Relaxed structures: I-42m Cu2CdGeTe4(110) on I-42d SiO2(100)

2 cells of Cu2CdGeTe4(110) on 3 of SiO2(100), with [1-10] along [011]; the film is strained by +4.2% and −1.2% in the plane and −1.3% along its normal. The learned potential PET-MAD placed the film on the substrate, for up to three pairs of terminations. DFT then relaxed up to 6 Å on each side of the interface, with the rest of the substrate held and the rest of the film rigid, and the same atoms of each slab alone.

The strained slab of I-42m Cu2CdGeTe4(110) alone (12 Cd, 24 Cu, 12 Ge and 48 Te atoms), relaxed in r2SCAN+rVV10:
96
Lattice="4.8856 7.2981 0 -9.7713 7.2981 0 0 0 40.32" pbc="T T F"
Te -4.23 8.224 7.215
Te 3.099 8.223 7.216
Cu -2.057 3.153 8.079
Cu -4.501 10.452 8.078
Te -7.761 8.075 9.2
Te -0.433 8.075 9.2
Ge -3.012 7.62 9.355
Ge 4.317 7.62 9.357
Te -2.907 4.908 9.524
Te -5.351 12.205 9.525
Cd 2.082 3.421 9.938
Cd -0.36 10.72 9.938
Cu -6.729 7.583 11.488
Cu 0.599 7.584 11.488
Te -4.328 8.524 11.472
Te 3 8.525 11.472
Cu -1.781 3.797 11.571
Cu -4.223 11.094 11.571
Te 0.528 4.921 11.702
Te -1.915 12.218 11.702
Ge 1.882 3.852 13.726
Te -2.936 4.601 13.722
Cd -3.014 7.462 13.721
Cd 4.314 7.462 13.721
Te -7.712 8.481 13.723
Te -0.384 8.481 13.723
Ge -0.561 11.15 13.726
Te -5.378 11.899 13.722
Te 0.554 4.888 15.755
Te -1.888 12.186 15.755
Cu -1.781 3.833 15.883
Cu -6.663 7.485 15.855
Cu 0.665 7.485 15.855
Cu -4.224 11.131 15.883
Te -4.326 8.533 15.986
Te 3.003 8.533 15.986
Cd 1.871 3.813 18.014
Te -2.827 4.832 18.016
Ge -3.004 7.501 18.019
Ge 4.324 7.501 18.019
Te -7.821 8.25 18.015
Te -0.493 8.25 18.015
Cd -0.571 11.111 18.014
Te -5.269 12.13 18.016
Te -4.331 8.537 20.048
Te 2.997 8.537 20.048
Cu -1.778 3.836 20.148
Cu -4.221 11.134 20.148
Cu -6.666 7.482 20.176
Cu 0.662 7.482 20.176
Te 0.56 4.885 20.279
Te -1.883 12.183 20.279
Ge 1.882 3.852 22.312
Te -2.936 4.601 22.308
Cd -3.014 7.462 22.308
Cd 4.314 7.462 22.308
Te -7.712 8.481 22.309
Te -0.384 8.481 22.309
Ge -0.561 11.15 22.312
Te -5.378 11.899 22.308
Te 0.554 4.888 24.341
Te -1.888 12.186 24.341
Cu -6.663 7.485 24.441
Cu 0.665 7.485 24.441
Cu -1.781 3.833 24.469
Cu -4.224 11.131 24.469
Te -4.326 8.533 24.572
Te 3.003 8.533 24.572
Cd 1.871 3.813 26.601
Te -2.827 4.832 26.602
Ge -3.004 7.501 26.605
Ge 4.324 7.501 26.605
Te -7.821 8.25 26.602
Te -0.493 8.25 26.602
Cd -0.571 11.111 26.601
Te -5.269 12.13 26.602
Te -4.354 8.566 28.615
Te 2.974 8.565 28.615
Cu -6.653 7.424 28.744
Cu 0.675 7.424 28.744
Cu -1.859 3.947 28.851
Te 0.568 4.853 28.86
Cu -4.302 11.245 28.851
Te -1.875 12.151 28.86
Cd -2.799 7.043 30.368
Cd 4.529 7.043 30.368
Te -7.794 8.535 30.787
Te -0.465 8.535 30.787
Ge 1.901 3.954 30.969
Ge -0.542 11.252 30.969
Te -2.854 4.407 31.168
Te -5.297 11.705 31.168
Cu -6.958 6.766 32.237
Cu 0.37 6.766 32.237
Te 0.622 4.525 33.092
Te -1.821 11.823 33.092
